Relaxed structures from a DFT study of these cases:
- W on In's site with added H near the interface of amorphous Al2O3 on bixbyite In2O3(001)
- W on In's site near the interface of amorphous Al2O3 on bixbyite In2O3(001)

They can include metastable forms and reference structures, such as a clean host or a free molecule. Learned potentials proposed many of the starting structures, and made any amorphous part.

A periodic cell (Al44HIn47O138W, charge +4), relaxed in r2SCAN:
231
Lattice="10.1571 0 0 0 10.1571 0 0 0 26.5713" pbc="T T T"
O 6.505 4.061 0.111
O 2.009 4.54 0.305
O 3.91 9.51 0.337
In 2.723 7.81 0.944
In 0.249 9.871 1.049
In 7.907 2.731 1.099
In 0.113 4.996 1.083
In 7.632 7.793 1.134
In 5.329 0.602 1.229
In 2.734 2.793 1.242
In 5.394 5.459 1.272
O 9.348 1.272 2.088
O 1.235 6.465 2.138
O 6.34 9.128 2.135
O 4.238 4.057 2.23
O 4.042 6.82 2.337
O 1.75 9.198 2.404
O 3.705 1.357 2.542
O 8.773 4.157 2.48
O 6.836 6.372 2.532
O 9.105 8.689 2.467
O 6.544 1.771 2.623
O 1.412 3.651 2.694
In 7.859 0.149 3.297
In 2.692 5.269 3.285
In 0.512 7.79 3.623
In 5.553 7.783 3.644
In 4.956 2.696 3.74
In 10.008 2.69 3.652
In 2.7 0.171 3.962
In 7.828 5.244 4.04
O 1.378 1.716 4.824
O 6.474 3.699 4.835
O 9.152 6.824 4.811
O 4.047 8.743 4.756
O 8.776 1.278 4.873
O 3.687 4.164 4.909
O 1.771 6.365 4.878
O 6.835 9.214 4.859
O 6.359 6.458 5.245
O 1.292 9.12 5.206
O 4.133 1.355 5.277
O 9.238 4.045 5.261
In 0.192 0.509 6.176
In 2.715 2.719 6.175
In 7.814 2.706 6.186
In 5.255 4.911 6.198
In 0.203 5.595 6.173
In 2.714 7.79 6.169
In 7.797 7.791 6.169
In 5.268 9.976 6.159
O 6.373 1.362 7.168
O 1.286 4.057 7.209
O 4.145 6.444 7.197
O 9.234 9.135 7.166
O 3.696 9.207 7.541
O 1.746 1.296 7.58
O 6.827 4.115 7.584
O 8.784 6.381 7.59
O 1.39 6.827 7.643
O 6.474 8.741 7.638
O 9.134 1.76 7.66
O 4.051 3.665 7.671
In 7.801 0.171 8.323
In 2.715 5.243 8.354
In 0.533 2.705 8.72
In 5.589 2.678 8.708
In 4.915 7.795 8.688
In 10.015 7.808 8.695
In 2.725 0.174 9.047
In 7.812 5.235 9.051
O 6.813 1.224 9.917
O 4.055 1.734 9.948
O 3.637 6.382 9.937
O 6.432 6.809 9.914
O 1.378 8.763 9.892
O 8.795 9.256 9.914
O 9.183 3.671 9.983
O 1.792 4.12 9.973
O 6.417 4.038 10.343
O 4.149 9.143 10.307
O 1.272 1.368 10.356
O 9.187 6.422 10.402
In 5.161 5.538 11.136
In 7.81 2.603 11.193
In 0.281 4.927 11.22
In 7.787 7.888 11.16
In 5.239 0.499 11.269
In 2.673 2.655 11.315
In 2.76 7.842 11.251
In 0.193 9.985 11.269
H 7.562 5.468 11.844
O 4.104 4.03 12.212
O 6.332 9.049 12.247
O 1.374 6.447 12.27
O 9.225 1.373 12.387
O 7.051 5.946 12.516
O 6.462 1.738 12.605
O 9.155 8.745 12.634
O 4.204 6.855 12.664
O 1.763 9.186 12.688
O 1.32 3.705 12.78
O 8.582 4.078 12.827
O 3.581 1.323 12.861
In 7.752 0.087 13.409
In 2.809 5.315 13.392
In 4.934 2.73 13.738
In 0.523 7.745 13.736
In 10.073 2.622 13.901
In 5.489 7.88 13.93
W 7.955 5.147 14.237
In 2.562 0.087 14.318
O 9.03 6.515 14.327
O 7.111 8.816 14.817
O 4.155 4.518 14.897
O 6.412 6.006 14.943
O 6.788 3.575 15.024
O 0.998 1.33 15.123
O 5.662 1.341 15.146
O 4.176 9.077 15.054
O 8.588 1.046 15.248
O 2.085 6.291 15.156
O 9.243 4.128 15.293
O 1 8.836 15.493
Al 7.163 1.952 15.806
Al 4.723 0.212 16.149
Al 5.791 4.673 16.109
Al 10.068 0.111 16.158
O 1.558 3.817 16.25
O 3.267 1.142 16.33
Al 3.007 4.896 16.266
Al 7.338 8.908 16.515
Al 1.537 7.301 16.63
Al 0.028 4.731 16.692
Al 1.834 2.049 16.806
O 10.151 6.449 16.997
O 8.98 9.108 17.052
O 4.508 4.063 17.198
O 6.136 10.082 17.175
O 7.249 4.917 17.29
O 6.706 7.575 17.39
O 7.214 2.167 17.531
O 2.749 6.124 17.541
O 0.574 1.002 17.579
O 1.321 8.356 18.114
O 9.627 3.86 18.166
O 2.291 2.825 18.442
Al 7.853 3.561 18.36
Al 7.373 6.299 18.384
Al 9.724 8.14 18.434
O 4.132 8.684 18.498
Al 6.499 0.882 18.721
Al 4.037 3.169 18.655
Al 5.723 8.206 18.81
O 4.888 1.709 19.265
Al 0.862 3.543 19.317
Al 2.794 5.815 19.27
Al 2.624 8.73 19.293
Al 0.664 0.649 19.36
O 8.743 6.923 19.379
O 6.035 6.592 19.492
O 6.711 9.439 19.572
O 6.843 3.977 19.707
O 9.629 9.496 19.669
O 2.332 0.234 19.839
O 3.961 4.537 19.77
O 7.658 1.458 20.001
O 1.362 5.057 19.966
O 0.196 2.169 20.174
O 2.49 7.248 20.286
Al 8.137 9.868 20.716
Al 3.949 0.979 20.805
Al 5.982 5.396 20.8
Al 6.558 2.598 20.959
Al 8.578 6.823 21.278
O 3.173 2.489 21.556
Al 3.846 4.27 21.606
O 4.513 6.136 21.599
O 5.587 1.232 21.701
Al 9.317 2.266 21.666
Al 1.663 6.242 21.681
O 5.548 3.896 21.814
O 7.42 5.655 21.773
O 7.817 8.383 21.782
O 3.794 9.488 21.767
O 9.153 0.533 22.033
O 10.073 6.223 22.02
O 7.817 2.956 22.121
Al 4.048 7.696 22.271
O 0.175 3.428 22.507
O 2.388 4.722 22.457
Al 1.844 2.867 22.796
O 1.5 0.987 22.905
O 2.405 7.42 22.853
Al 2.952 0.005 23.192
Al 7.024 4.209 23.174
Al 0.027 0.088 23.415
Al 10.002 4.999 23.416
Al 6.954 8.331 23.405
Al 5.756 1.202 23.472
O 5.237 7.818 23.598
O 0.133 8.589 23.956
O 6.945 10.066 23.981
O 4.128 0.953 24.093
O 6.212 2.743 24.166
O 8.499 4.681 24.21
O 6.186 5.419 24.172
O 7.99 7.397 24.446
O 0.926 5.901 24.548
O 1.709 3.216 24.567
Al 1.783 7.742 24.565
O 2.512 9.391 24.658
O 9.533 1.108 24.768
Al 4.882 6.391 24.896
O 4.13 4.605 25.2
Al 2.364 4.928 25.22
Al 7.533 5.82 25.291
Al 7.968 0.406 25.377
Al 9.477 7.815 25.41
O 3.17 6.832 25.463
Al 0.518 2.307 25.561
Al 5.291 3.302 25.566
Al 3.265 0.511 25.74
O 6.063 6.755 26.303
O 0.915 8.101 26.325
O 8.649 9.196 26.309
O 4.253 2.043 26.42
O 1.632 1.217 26.515
O 6.979 1.216 26.518
O 9.639 3.268 26.559
O 8.836 6.376 26.555

A periodic cell (Al44HIn47O138W, charge +4), relaxed in r2SCAN:
231
Lattice="10.1571 0 0 0 10.1571 0 0 0 26.5713" pbc="T T T"
O 6.513 4.054 0.112
O 2.016 4.531 0.309
O 3.919 9.505 0.337
In 2.733 7.803 0.947
In 7.916 2.724 1.101
In 0.121 4.989 1.086
In 7.643 7.785 1.138
In 0.259 9.865 1.051
In 5.339 0.594 1.23
In 2.743 2.784 1.245
In 5.404 5.45 1.275
O 9.357 1.263 2.091
O 1.247 6.455 2.139
O 6.349 9.119 2.138
O 4.249 4.046 2.232
O 4.053 6.811 2.339
O 1.76 9.189 2.405
O 3.716 1.346 2.544
O 8.785 4.146 2.483
O 6.849 6.36 2.534
O 9.117 8.68 2.47
O 6.556 1.76 2.625
O 1.423 3.641 2.699
In 7.869 0.137 3.3
In 2.705 5.258 3.287
In 0.524 7.777 3.625
In 5.567 7.768 3.646
In 4.969 2.683 3.743
In 10.02 2.676 3.655
In 2.714 0.156 3.963
In 7.841 5.227 4.043
O 1.39 1.698 4.825
O 6.49 3.679 4.844
O 9.168 6.804 4.81
O 4.06 8.727 4.758
O 8.791 1.26 4.877
O 3.703 4.15 4.909
O 1.785 6.351 4.881
O 6.851 9.194 4.86
O 6.372 6.438 5.244
O 1.308 9.103 5.208
O 4.148 1.337 5.277
O 9.251 4.025 5.267
In 0.206 0.488 6.177
In 2.729 2.703 6.171
In 7.829 2.685 6.194
In 5.272 4.893 6.201
In 0.219 5.576 6.177
In 2.729 7.772 6.175
In 7.811 7.766 6.168
In 5.281 9.956 6.16
O 6.39 1.337 7.165
O 1.307 4.04 7.208
O 4.166 6.428 7.2
O 9.252 9.108 7.169
O 3.715 9.184 7.546
O 1.764 1.274 7.576
O 6.841 4.092 7.602
O 8.797 6.355 7.587
O 6.487 8.71 7.634
O 9.146 1.73 7.669
O 4.068 3.646 7.666
O 1.409 6.806 7.65
In 7.816 0.127 8.319
In 2.746 5.229 8.357
In 0.556 2.68 8.71
In 5.599 2.657 8.704
In 4.937 7.772 8.7
In 10.026 7.785 8.703
In 2.739 0.151 9.047
In 7.832 5.218 9.065
O 6.8 1.173 9.889
O 4.069 1.718 9.944
O 6.466 6.792 9.928
O 1.394 8.743 9.89
O 8.8 9.227 9.939
O 9.213 3.64 9.981
O 1.826 4.093 9.958
O 3.684 6.349 9.952
O 4.16 9.125 10.308
O 1.286 1.346 10.358
O 6.476 4.014 10.382
O 9.233 6.406 10.38
In 7.848 2.494 11.122
In 0.329 4.919 11.187
In 5.24 5.54 11.179
In 2.774 7.817 11.243
In 7.823 7.82 11.213
In 5.24 0.483 11.278
In 2.691 2.64 11.311
In 0.211 9.96 11.274
H 8.012 4.729 11.973
O 4.122 4.035 12.201
O 6.36 9.059 12.235
O 1.374 6.438 12.265
O 9.248 1.396 12.398
O 6.489 1.74 12.586
O 8.529 4.28 12.669
O 6.992 6.135 12.708
O 4.196 6.852 12.668
O 9.179 8.744 12.659
O 1.777 9.166 12.686
O 1.321 3.692 12.761
O 3.604 1.322 12.851
In 7.766 0.095 13.414
In 2.81 5.308 13.383
In 4.952 2.749 13.719
In 0.547 7.721 13.76
In 10.084 2.642 13.922
In 5.489 7.907 13.897
W 7.785 5.403 14.244
In 2.562 0.089 14.303
O 8.934 6.681 14.477
O 7.081 8.864 14.831
O 4.108 4.506 14.894
O 6.755 3.666 14.981
O 4.186 9.112 15.024
O 1.004 1.32 15.11
O 5.695 1.38 15.131
O 9.211 4.215 15.1
O 2.021 6.303 15.128
O 8.603 1.104 15.233
O 6.308 6.101 15.156
O 0.997 8.841 15.505
Al 7.185 2.039 15.761
Al 4.739 0.252 16.108
Al 10.069 0.112 16.151
O 1.504 3.806 16.199
Al 5.765 4.669 16.173
O 3.279 1.17 16.304
Al 2.963 4.879 16.254
Al 7.317 8.927 16.528
Al 10.113 4.728 16.592
Al 1.499 7.29 16.635
Al 1.827 2.046 16.779
O 10.117 6.431 16.986
O 8.966 9.133 17.047
O 4.465 4.052 17.204
O 6.09 10.072 17.19
O 7.243 4.907 17.311
O 6.739 7.592 17.43
O 7.169 2.182 17.496
O 2.713 6.112 17.519
O 0.579 0.998 17.568
O 9.597 3.829 18.083
O 1.298 8.341 18.125
O 2.263 2.831 18.408
Al 7.836 3.538 18.37
Al 7.388 6.294 18.402
Al 9.7 8.161 18.441
O 4.118 8.634 18.545
Al 6.468 0.889 18.708
Al 3.999 3.166 18.664
Al 5.724 8.203 18.829
O 4.864 1.715 19.268
Al 0.82 3.55 19.256
Al 2.739 5.808 19.254
Al 2.602 8.717 19.309
Al 0.658 0.661 19.352
O 8.752 6.93 19.396
O 6.051 6.591 19.509
O 6.692 9.459 19.585
O 6.839 3.988 19.715
O 9.612 9.517 19.664
O 2.318 0.231 19.841
O 3.918 4.542 19.765
O 1.306 5.049 19.93
O 7.645 1.485 19.965
O 0.175 2.186 20.151
O 2.451 7.23 20.294
Al 8.123 9.882 20.711
Al 3.948 0.975 20.808
Al 5.989 5.406 20.816
Al 6.551 2.605 20.955
Al 8.581 6.829 21.288
O 3.175 2.486 21.557
Al 3.839 4.278 21.595
O 4.514 6.142 21.602
O 5.593 1.231 21.698
Al 9.319 2.28 21.659
Al 1.657 6.254 21.695
O 5.54 3.9 21.813
O 7.426 5.658 21.789
O 7.818 8.391 21.784
O 3.791 9.487 21.77
O 9.146 0.546 22.024
O 10.072 6.227 22.035
O 7.815 2.96 22.113
Al 4.054 7.698 22.28
O 2.378 4.726 22.439
O 0.174 3.426 22.515
Al 1.845 2.867 22.791
O 1.498 0.985 22.901
O 2.411 7.423 22.863
Al 2.95 0.006 23.194
Al 7.029 4.208 23.178
Al 0.021 0.091 23.407
Al 10.006 4.997 23.423
Al 6.959 8.332 23.408
Al 5.76 1.201 23.471
O 5.243 7.818 23.605
O 0.135 8.595 23.956
O 6.95 10.066 23.983
O 4.132 0.952 24.092
O 6.217 2.742 24.165
O 8.503 4.676 24.216
O 6.191 5.416 24.177
O 7.996 7.396 24.448
O 1.717 3.215 24.564
O 0.934 5.898 24.552
Al 1.789 7.744 24.573
O 2.518 9.392 24.663
O 9.536 1.107 24.767
Al 4.888 6.389 24.901
O 4.135 4.603 25.203
Al 2.37 4.924 25.225
Al 7.54 5.818 25.294
Al 7.974 0.404 25.379
Al 9.482 7.816 25.409
O 3.177 6.83 25.47
Al 0.527 2.303 25.559
Al 5.297 3.299 25.567
Al 3.274 0.509 25.741
O 6.072 6.751 26.308
O 0.921 8.098 26.326
O 8.655 9.194 26.312
O 4.262 2.039 26.421
O 1.64 1.214 26.515
O 6.984 1.212 26.52
O 9.647 3.263 26.56
O 8.844 6.373 26.556

A periodic cell (Al44HIn47O138W, charge +4), relaxed in r2SCAN:
231
Lattice="10.1571 0 0 0 10.1571 0 0 0 26.5713" pbc="T T T"
O 6.522 4.072 0.105
O 2.019 4.542 0.31
O 3.921 9.513 0.334
In 2.732 7.814 0.947
In 7.918 2.736 1.099
In 0.122 4.999 1.085
In 7.644 7.794 1.139
In 0.258 9.875 1.053
In 5.34 0.603 1.229
In 2.744 2.794 1.245
In 5.402 5.46 1.27
O 9.355 1.274 2.086
O 1.245 6.467 2.136
O 6.348 9.129 2.136
O 4.25 4.055 2.229
O 4.051 6.82 2.335
O 1.759 9.198 2.404
O 3.715 1.354 2.542
O 8.783 4.158 2.478
O 6.846 6.37 2.53
O 9.116 8.691 2.469
O 6.554 1.771 2.62
O 1.421 3.65 2.696
In 7.865 0.147 3.3
In 2.703 5.267 3.285
In 0.519 7.785 3.626
In 5.563 7.778 3.646
In 4.965 2.691 3.741
In 10.017 2.687 3.653
In 2.711 0.165 3.963
In 7.835 5.238 4.04
O 1.385 1.706 4.821
O 6.484 3.691 4.834
O 9.159 6.817 4.809
O 4.053 8.735 4.756
O 8.785 1.272 4.871
O 3.697 4.157 4.904
O 1.777 6.358 4.877
O 6.843 9.205 4.862
O 6.364 6.449 5.24
O 1.301 9.112 5.206
O 4.142 1.346 5.275
O 9.245 4.036 5.259
In 0.197 0.496 6.174
In 2.721 2.711 6.169
In 7.821 2.698 6.189
In 5.264 4.902 6.198
In 0.207 5.586 6.175
In 2.722 7.778 6.171
In 7.801 7.775 6.172
In 5.273 9.963 6.163
O 6.382 1.347 7.165
O 1.295 4.046 7.201
O 4.156 6.435 7.197
O 9.239 9.12 7.167
O 3.704 9.192 7.543
O 1.753 1.282 7.573
O 6.834 4.107 7.582
O 8.782 6.362 7.587
O 1.398 6.814 7.643
O 6.477 8.721 7.645
O 9.139 1.74 7.654
O 4.055 3.654 7.662
In 7.808 0.151 8.323
In 2.728 5.232 8.354
In 0.54 2.69 8.705
In 5.591 2.667 8.698
In 4.92 7.778 8.7
In 10.015 7.791 8.694
In 2.724 0.155 9.044
In 7.814 5.221 9.069
O 6.812 1.2 9.907
O 4.057 1.715 9.932
O 3.664 6.354 9.941
O 6.448 6.794 9.943
O 1.378 8.751 9.886
O 8.794 9.242 9.928
O 9.186 3.652 9.956
O 1.791 4.106 9.958
O 6.411 4.007 10.327
O 4.146 9.125 10.31
O 1.268 1.352 10.352
O 9.214 6.425 10.374
In 7.814 2.583 11.157
In 0.272 4.911 11.196
In 5.209 5.524 11.164
In 2.745 7.812 11.237
In 7.811 7.842 11.172
In 5.243 0.486 11.257
In 2.679 2.645 11.288
In 0.19 9.968 11.273
O 4.104 4.021 12.19
O 6.35 9.043 12.231
O 1.343 6.422 12.263
O 9.227 1.377 12.4
O 6.471 1.747 12.594
O 8.66 4.145 12.716
O 4.151 6.858 12.653
O 9.144 8.715 12.651
O 1.737 9.15 12.684
O 3.587 1.299 12.837
O 1.338 3.681 12.757
O 6.802 5.972 12.792
In 7.751 0.082 13.411
In 2.799 5.299 13.371
In 4.903 2.723 13.716
In 0.497 7.693 13.748
In 10.131 2.606 13.908
In 5.475 7.881 13.876
W 7.868 5.132 14.005
In 2.561 0.052 14.285
O 8.982 6.423 14.358
O 7.101 8.814 14.827
O 6.718 3.731 14.918
O 4.104 4.468 14.883
O 4.228 9.156 14.991
O 1.025 1.276 15.114
O 5.77 1.433 15.147
O 2.057 6.269 15.135
O 8.601 1.006 15.258
O 9.145 3.933 15.262
O 6.17 6.211 15.305
O 0.974 8.789 15.498
Al 7.288 2.108 15.734
H 6.514 6.793 16.041
Al 4.778 0.298 16.074
Al 10.096 0.094 16.153
O 1.517 3.774 16.209
Al 5.73 4.66 16.166
Al 2.951 4.873 16.239
O 3.315 1.196 16.298
Al 7.364 9.014 16.513
Al 10.092 4.638 16.606
Al 1.463 7.234 16.632
Al 1.852 2.037 16.789
O 10.098 6.35 16.928
O 8.993 9.147 17.088
O 4.454 4.037 17.203
O 6.084 10.064 17.195
O 7.234 4.904 17.307
O 6.812 7.596 17.364
O 7.194 2.188 17.475
O 2.698 6.087 17.528
O 0.608 0.985 17.574
O 1.294 8.311 18.117
O 9.598 3.829 18.153
O 2.264 2.822 18.435
Al 7.836 3.536 18.377
Al 7.461 6.296 18.384
Al 9.714 8.227 18.495
O 4.135 8.588 18.531
Al 6.48 0.9 18.697
Al 4.002 3.161 18.667
Al 5.754 8.207 18.794
O 4.877 1.711 19.264
Al 0.835 3.559 19.294
Al 2.757 5.812 19.261
Al 2.617 8.706 19.285
Al 0.697 0.688 19.366
O 8.787 6.96 19.401
O 6.101 6.596 19.458
O 6.736 9.454 19.55
O 6.829 3.987 19.711
O 9.646 9.556 19.704
O 2.353 0.222 19.823
O 3.941 4.545 19.762
O 7.648 1.495 19.958
O 1.337 5.051 19.973
O 0.204 2.189 20.188
O 2.454 7.239 20.292
Al 8.131 9.908 20.723
Al 3.963 0.978 20.808
Al 6 5.416 20.782
Al 6.563 2.616 20.958
Al 8.591 6.849 21.299
O 3.188 2.491 21.554
Al 3.856 4.284 21.591
O 4.533 6.167 21.563
O 5.61 1.237 21.697
Al 9.339 2.294 21.687
Al 1.666 6.25 21.692
O 5.554 3.916 21.813
O 7.43 5.674 21.768
O 7.82 8.41 21.784
O 3.803 9.499 21.771
O 9.138 0.565 22.046
O 10.079 6.238 22.041
O 7.829 2.982 22.107
Al 4.061 7.707 22.269
O 0.192 3.445 22.532
O 2.409 4.733 22.455
Al 1.865 2.88 22.8
O 1.502 0.995 22.895
O 2.42 7.426 22.859
Al 2.955 0.015 23.192
Al 7.027 4.227 23.17
Al 0.029 0.099 23.415
Al 10.006 5.013 23.431
Al 6.958 8.345 23.41
Al 5.764 1.211 23.473
O 5.243 7.829 23.601
O 0.139 8.6 23.952
O 6.951 10.076 23.987
O 4.135 0.963 24.089
O 6.219 2.755 24.159
O 8.499 4.69 24.212
O 6.19 5.435 24.167
O 7.999 7.406 24.444
O 1.737 3.216 24.573
O 0.94 5.904 24.554
Al 1.793 7.751 24.569
O 2.517 9.403 24.659
O 9.544 1.116 24.772
Al 4.89 6.403 24.901
O 4.146 4.616 25.215
Al 2.379 4.933 25.228
Al 7.536 5.828 25.294
Al 7.978 0.415 25.381
Al 9.483 7.825 25.41
O 3.179 6.841 25.468
Al 0.535 2.313 25.563
Al 5.304 3.307 25.568
Al 3.276 0.519 25.741
O 6.074 6.763 26.304
O 0.923 8.108 26.323
O 8.656 9.204 26.311
O 4.265 2.048 26.42
O 1.644 1.221 26.519
O 6.984 1.228 26.514
O 9.65 3.275 26.555
O 8.845 6.384 26.553

A periodic cell (Al44HIn47O138W, charge +4), relaxed in r2SCAN:
231
Lattice="10.1571 0 0 0 10.1571 0 0 0 26.5713" pbc="T T T"
O 8.85 6.362 0.022
O 6.559 4.089 0.066
O 2.019 4.532 0.315
O 3.919 9.502 0.31
In 2.731 7.805 0.949
In 7.92 2.722 1.097
In 0.126 4.978 1.109
In 0.256 9.867 1.057
In 5.333 0.594 1.215
In 2.747 2.783 1.239
In 7.643 7.783 1.152
In 5.398 5.448 1.274
O 9.347 1.264 2.077
O 1.247 6.463 2.13
O 6.34 9.121 2.123
O 4.252 4.039 2.215
O 4.046 6.807 2.332
O 1.758 9.189 2.392
O 3.708 1.341 2.525
O 8.771 4.144 2.477
O 6.837 6.36 2.528
O 9.113 8.687 2.467
O 6.547 1.763 2.598
O 1.412 3.643 2.687
In 7.855 0.14 3.297
In 2.697 5.258 3.286
In 0.511 7.774 3.624
In 5.552 7.772 3.644
In 4.956 2.677 3.736
In 10.008 2.679 3.655
In 2.699 0.159 3.958
In 7.822 5.228 4.04
O 4.037 8.729 4.742
O 1.374 1.696 4.809
O 6.471 3.683 4.816
O 9.143 6.81 4.796
O 6.829 9.197 4.844
O 8.773 1.266 4.859
O 3.684 4.143 4.888
O 1.761 6.348 4.868
O 9.231 4.028 5.249
O 6.349 6.442 5.231
O 1.284 9.106 5.19
O 4.126 1.338 5.259
In 0.181 0.488 6.17
In 2.705 2.702 6.166
In 7.805 2.692 6.181
In 5.248 4.894 6.189
In 0.187 5.58 6.171
In 2.701 7.772 6.161
In 7.786 7.771 6.165
In 5.256 9.958 6.152
O 6.365 1.344 7.139
O 1.273 4.034 7.183
O 4.129 6.427 7.171
O 9.222 9.112 7.157
O 3.675 9.19 7.521
O 1.731 1.274 7.561
O 9.123 1.733 7.639
O 4.037 3.65 7.646
O 6.817 4.101 7.557
O 8.76 6.354 7.567
O 1.371 6.811 7.628
O 6.453 8.725 7.615
In 7.787 0.147 8.312
In 2.698 5.224 8.335
In 0.516 2.68 8.702
In 5.574 2.658 8.684
In 4.893 7.778 8.671
In 9.988 7.777 8.695
In 2.693 0.141 9.037
In 7.787 5.219 9.053
O 6.793 1.202 9.878
O 4.031 1.693 9.892
O 1.758 4.1 9.936
O 3.622 6.36 9.906
O 6.413 6.799 9.88
O 1.346 8.741 9.886
O 8.758 9.224 9.914
O 9.151 3.635 9.952
O 1.24 1.337 10.346
O 6.39 4.014 10.288
O 4.123 9.113 10.287
O 9.186 6.417 10.352
In 5.17 5.524 11.102
In 5.224 0.473 11.234
In 7.773 2.585 11.169
In 0.224 4.891 11.177
In 2.732 7.803 11.225
In 7.756 7.838 11.167
In 2.67 2.636 11.256
In 0.14 9.957 11.265
O 4.107 3.998 12.107
O 1.32 6.397 12.235
O 6.298 9.038 12.256
O 9.172 1.321 12.391
O 6.419 1.728 12.539
O 6.929 6.175 12.581
O 4.145 6.832 12.631
O 1.248 3.648 12.702
O 9.1 8.697 12.652
O 1.717 9.127 12.675
O 3.588 1.284 12.797
O 8.445 4.048 12.795
In 2.771 5.246 13.298
In 7.658 0.068 13.469
In 4.907 2.69 13.738
In 0.454 7.673 13.684
In 10.108 2.518 13.868
W 7.655 5.244 13.938
In 5.449 7.837 13.92
In 2.61 0.04 14.22
O 9.026 6.268 14.401
O 6.652 3.731 14.849
O 3.822 4.21 14.754
O 7.095 8.729 14.864
O 6.166 6.055 15.01
O 4.24 9.183 15.013
O 1.09 1.209 15.1
O 5.981 1.353 15.066
O 2.136 6.282 15.115
O 8.666 0.884 15.263
O 9.018 3.532 15.386
O 0.927 8.688 15.498
Al 7.502 2.235 15.642
Al 4.895 0.346 16.03
Al 10.09 0.023 16.131
H 9.427 6.529 16.138
O 1.475 3.731 16.189
Al 2.934 4.846 16.157
Al 5.956 4.752 16.234
O 3.453 1.29 16.296
Al 10.005 4.368 16.589
Al 1.534 7.23 16.575
Al 7.331 8.865 16.557
Al 1.895 1.99 16.726
O 10.099 6.198 16.76
O 4.53 4.178 17.123
O 8.997 9.04 17.104
O 7.423 4.984 17.226
O 6.117 10.041 17.248
O 7.112 2.341 17.35
O 0.653 0.922 17.548
O 2.608 6.028 17.505
O 6.782 7.568 17.558
O 1.283 8.225 18.125
O 9.622 3.769 18.203
O 2.286 2.818 18.388
Al 7.836 3.534 18.486
Al 6.521 1.077 18.594
Al 4.021 3.215 18.552
Al 7.322 6.209 18.617
Al 9.703 8.254 18.567
O 4.193 8.695 18.637
Al 5.849 8.417 18.88
O 4.893 1.797 19.243
Al 2.723 5.806 19.234
Al 0.746 0.707 19.342
Al 0.875 3.542 19.288
Al 2.636 8.691 19.294
O 8.829 6.968 19.455
O 7.036 4.66 19.585
O 6.887 9.736 19.614
O 7.578 2.088 19.689
O 3.922 4.563 19.695
O 9.701 9.585 19.744
O 2.371 0.218 19.816
O 6.152 6.963 19.811
O 1.33 5.041 19.986
O 0.25 2.175 20.201
O 2.477 7.221 20.294
Al 3.967 0.97 20.756
Al 8.24 9.731 20.819
Al 6.036 5.57 20.9
Al 6.532 2.577 21.038
Al 8.628 6.769 21.324
O 3.219 2.468 21.549
Al 3.864 4.276 21.523
O 4.484 6.104 21.644
O 5.651 1.183 21.687
Al 9.367 2.32 21.676
O 5.585 3.924 21.655
Al 1.685 6.21 21.695
O 7.891 8.336 21.847
O 3.806 9.489 21.762
O 9.09 0.592 22.031
O 7.436 5.7 21.959
O 7.849 3.005 22.088
O 10.106 6.185 22.068
Al 4.046 7.695 22.269
O 2.423 4.69 22.436
O 0.204 3.437 22.552
Al 1.888 2.88 22.797
O 1.482 0.989 22.866
O 2.404 7.416 22.855
Al 2.942 0.013 23.166
Al 7.087 4.233 23.204
Al 0.02 0.099 23.419
Al 5.766 1.159 23.481
Al 10.022 4.99 23.473
Al 6.973 8.277 23.451
O 5.252 7.792 23.59
O 0.109 8.597 23.946
O 6.96 10.031 23.989
O 4.129 0.947 24.07
O 6.206 2.739 24.105
O 6.193 5.379 24.213
O 8.527 4.644 24.272
O 7.997 7.347 24.493
O 1.74 3.209 24.573
O 0.95 5.899 24.57
Al 1.789 7.746 24.57
O 2.499 9.405 24.634
O 9.536 1.116 24.761
Al 4.891 6.378 24.907
O 4.141 4.603 25.221
Al 2.383 4.929 25.242
Al 7.982 0.395 25.385
Al 7.529 5.761 25.37
Al 9.481 7.8 25.426
Al 5.32 3.306 25.542
O 3.183 6.835 25.461
Al 0.536 2.307 25.563
Al 3.269 0.511 25.728
O 6.062 6.752 26.316
O 0.925 8.1 26.309
O 8.658 9.192 26.315
O 4.274 2.044 26.397
O 1.645 1.21 26.506
O 6.974 1.235 26.483
O 9.658 3.259 26.564
